Relaxed structures: Fm-3m YSb(100) on Fm-3m Al(100)

2 cells of YSb(100) on 5 of Al(100), with [010] along [01-3]; the film is strained by +1.6% and +1.6% in the plane and −0.2% along its normal. The learned potential PET-MAD placed the film on the substrate, for up to three pairs of terminations. DFT then relaxed up to 6 Å on each side of the interface, with the rest of the substrate held and the rest of the film rigid, and the same atoms of each slab alone.

The interface (30 Al, 8 Sb and 8 Y atoms), relaxed in r2SCAN+rVV10:
46
Lattice="2.8127 5.6254 0 -5.6254 2.8127 0 0 0 35.84" pbc="T T F"
Al -1.409 1.403 6.893
Al -4.221 4.216 6.893
Al -1.409 4.216 6.893
Al 1.404 4.216 6.893
Al -1.409 7.028 6.893
Al -2.815 2.811 8.923
Al -0.002 2.811 8.923
Al -2.815 5.624 8.923
Al -0.003 5.624 8.923
Al 2.81 5.624 8.923
Al -1.407 1.406 10.937
Al -4.219 4.219 10.937
Al -1.407 4.219 10.937
Al 1.406 4.219 10.937
Al -1.407 7.031 10.937
Al -5.623 2.813 12.921
Al -2.827 2.818 12.929
Al -0.004 2.797 12.929
Al -2.805 5.641 12.929
Al 0.017 5.619 12.929
Al -1.424 1.425 14.915
Al -4.197 4.24 14.914
Al -1.403 4.219 14.869
Al 1.392 4.198 14.914
Al -1.382 7.013 14.913
Al -5.619 2.813 16.698
Al -2.806 2.832 16.947
Al -0.014 2.815 16.945
Al -2.787 5.623 16.947
Al 0.002 5.605 16.945
Sb -2.792 1.402 19.534
Sb -4.202 5.624 19.534
Y -1.39 4.217 19.567
Y -5.604 2.809 19.706
Y -2.79 1.402 22.651
Sb -5.602 2.809 22.702
Sb -1.384 4.215 22.662
Y -4.196 5.622 22.651
Sb -2.789 1.403 25.705
Sb -4.196 5.622 25.705
Y -5.6 2.809 25.779
Y -1.381 4.215 25.779
Y -2.793 1.403 28.684
Y -4.199 5.622 28.684
Sb -5.603 2.809 28.919
Sb -1.384 4.215 28.919

The strained slab of Fm-3m YSb(100) alone (8 Sb and 8 Y atoms), relaxed in r2SCAN+rVV10:
16
Lattice="2.8127 5.6254 0 -5.6254 2.8127 0 0 0 23.04" pbc="T T F"
Sb -2.777 1.394 6.799
Sb -4.184 5.613 6.799
Y -5.59 2.801 7.026
Y -1.371 4.207 7.026
Y -2.777 1.393 9.936
Y -4.183 5.612 9.936
Sb -5.59 2.799 10.02
Sb -1.371 4.206 10.02
Sb -2.777 1.391 13.023
Sb -4.184 5.61 13.023
Y -5.588 2.797 13.097
Y -1.369 4.204 13.097
Y -2.781 1.391 16.002
Y -4.187 5.61 16.002
Sb -5.591 2.797 16.237
Sb -1.372 4.204 16.237
